Relaxed point defects in Ca6Ni16Ge7 (Fm-3m)

Each is one defect in a periodic cell, named by the atoms that it adds and removes. Nearby atoms may have rearranged, and its site needn't be the most stable one. Unless it was free, the lattice is the bulk crystal's, which may come from another functional.

One interstitial H atom (Ca6Ge7HNi16, net moment 4 μB), relaxed in r2SCAN with the lattice free:
30
Lattice="5.9286 0 -5.9286 -5.9286 -5.9286 0 0 5.9286 -5.9286" pbc="T T T"
Ni 2.062 2.074 -9.791
Ni 3.844 3.855 -9.791
Ca -0.011 0 -9.399
Ge 2.953 0 -8.9
Ge 5.918 2.965 -8.9
Ni 3.844 2.074 -8.01
Ni 2.062 3.855 -8.01
Ni -1.461 -1.45 -7.386
Ni 1.439 -1.45 -7.386
Ni -1.461 1.45 -7.386
Ni 1.439 1.45 -7.386
Ca -0.011 -3.463 -5.936
Ge 2.953 -2.964 -5.936
Ca -3.474 0 -5.936
Ge -0.011 0 -5.936
Ca 3.452 0 -5.936
H 5.918 0 -5.936
Ge 2.953 2.965 -5.936
Ca -0.011 3.463 -5.936
Ni -1.461 -1.45 -4.486
Ni 1.439 -1.45 -4.486
Ni -1.461 1.45 -4.486
Ni 1.439 1.45 -4.486
Ni -2.084 -3.855 -3.863
Ni -3.866 -2.073 -3.863
Ge -0.011 -2.964 -2.972
Ge 2.953 0 -2.972
Ca -0.011 0 -2.473
Ni -3.866 -3.855 -2.081
Ni -2.084 -2.073 -2.081
